Relaxed surfaces of HfNbO4 (P21/c)

Miller indices refer to the conventional cell with roughly a = 10.0 Å, b = 5.1 Å, c = 5.3 Å, beta = 90.2°. A slab's termination, or an adsorbate's site, needn't be the most stable one. Unless it was free, the lattice is the bulk crystal's, which may come from another functional.

A (211) slab with N added as an adsorbate (12 Hf, 1 N, 12 Nb and 48 O atoms, net moment 7 μB), relaxed in RPBE with the first 45 atoms held:
73
Lattice="7.4558 0 0 -0.1594 12.5528 0 0 0 23.5269" pbc="T T F"
O 2.053 3.332 6.296
O 2.386 10.723 6.284
O 4.456 0.528 6.455
O 0.46 0.693 6.659
O 7.292 9.362 6.689
O 1.354 6.338 6.897
Nb 2.822 1.828 7.063
O 5.22 6.524 7.079
Hf 0.665 11.18 7.186
Nb 6.145 1.323 7.328
O 4.57 2.838 7.253
O 6.959 3.348 7.505
Hf 7.147 7.579 7.541
Hf 3.918 11.197 7.488
Nb 5.352 4.641 7.844
O 6.041 11.739 7.808
Nb 1.231 4.363 7.937
Hf 3.072 7.228 7.881
O 3.922 9.135 8.036
O 2.43 12.417 8.233
O 3.272 5.148 8.356
O 1.978 2.558 8.709
O 7.044 5.558 8.771
O 1.371 8.053 8.763
O 5.801 1.272 9.312
O 6.286 8.373 9.266
O 0.618 10.804 9.308
O 4.371 11.217 9.673
O 3.756 7.187 9.838
O 5.158 4.032 9.859
Nb 6.382 12.02 9.998
O 1.484 4.462 10.201
Hf 4.575 9.09 10.168
O 0.84 0.524 10.343
Nb 2.319 11.817 10.278
Hf 0.511 8.887 10.449
Hf 3.502 5.278 10.578
O 3.333 1.087 10.684
Nb 1.695 2.348 10.749
O 2.53 9.702 10.826
Hf 6.895 5.074 10.859
Nb 5.087 2.144 11.029
O 0.257 6.977 11.189
O 6.311 10.132 11.168
O 7.098 2.947 11.354
O 5.969 0.424 11.715
O 3.379 3.375 11.728
O 5.168 5.803 11.755
O 1.617 11.711 12.207
O 2.675 6.124 12.279
O 4.518 8.695 12.359
O 0.593 8.964 12.739
O 1.621 1.765 12.823
O 0.105 5.005 12.928
Hf 0.918 6.918 13.143
O 4.16 11.362 13.125
O 5.44 2.548 13.182
Nb 6.154 9.381 13.289
Hf 0.097 2.964 13.535
Hf 4.344 6.558 13.511
Nb 5.284 0.415 13.637
O 6.767 11.225 13.8
Nb 0.983 12.251 13.825
Hf 3.333 3.054 13.881
O 6.36 7.427 13.887
Nb 3.294 9.749 13.987
O 2.629 7.784 14.2
O 4.197 4.834 14.407
O 7.133 1.064 14.467
O 3.847 1.186 14.645
O 1.594 3.516 14.744
N 4.842 9.475 14.864
O 2.001 11.035 14.876

A (211) slab (12 Hf, 12 Nb and 48 O atoms, net moment 10.1 μB), relaxed in RPBE with the first 45 atoms held:
72
Lattice="7.4558 0 0 -0.1594 12.5528 0 0 0 23.5269" pbc="T T F"
O 2.053 3.332 6.296
O 2.386 10.723 6.284
O 4.456 0.528 6.455
O 0.46 0.693 6.659
O 7.292 9.362 6.689
O 1.354 6.338 6.897
Nb 2.822 1.828 7.063
O 5.22 6.524 7.079
Hf 0.665 11.18 7.186
Nb 6.145 1.323 7.328
O 4.57 2.838 7.253
O 6.959 3.348 7.505
Hf 7.147 7.579 7.541
Hf 3.918 11.197 7.488
Nb 5.352 4.641 7.844
O 6.041 11.739 7.808
Nb 1.231 4.363 7.937
Hf 3.072 7.228 7.881
O 3.922 9.135 8.036
O 2.43 12.417 8.233
O 3.272 5.148 8.356
O 1.978 2.558 8.709
O 7.044 5.558 8.771
O 1.371 8.053 8.763
O 5.801 1.272 9.312
O 6.286 8.373 9.266
O 0.618 10.804 9.308
O 4.371 11.217 9.673
O 3.756 7.187 9.838
O 5.158 4.032 9.859
Nb 6.382 12.02 9.998
O 1.484 4.462 10.201
Hf 4.575 9.09 10.168
O 0.84 0.524 10.343
Nb 2.319 11.817 10.278
Hf 0.511 8.887 10.449
Hf 3.502 5.278 10.578
O 3.333 1.087 10.684
Nb 1.695 2.348 10.749
O 2.53 9.702 10.826
Hf 6.895 5.074 10.859
Nb 5.087 2.144 11.029
O 0.257 6.977 11.189
O 6.311 10.132 11.168
O 7.098 2.947 11.354
O 5.167 5.813 11.748
O 5.795 0.289 11.775
O 3.382 3.377 11.76
O 4.426 8.615 12.248
O 2.636 6.126 12.265
O 2.037 11.61 12.312
O 0.739 9.026 12.665
O 1.569 1.734 12.796
O 0.079 5.042 12.985
Hf 0.934 6.946 13.141
Nb 2.787 9.806 13.094
Nb 6.115 9.55 13.176
O 5.441 2.468 13.255
Hf 0.097 2.979 13.535
Hf 4.323 6.606 13.477
O 4.492 10.791 13.57
Nb 5.459 0.337 13.727
O 6.906 11.328 13.775
Hf 3.358 3.014 13.856
O 6.248 7.662 13.942
Nb 1.179 12.34 13.951
O 2.661 7.861 14.116
O 3.69 0.929 14.382
O 4.174 4.836 14.35
O 7.165 1.093 14.569
O 1.626 3.461 14.739
O 1.957 10.831 14.712
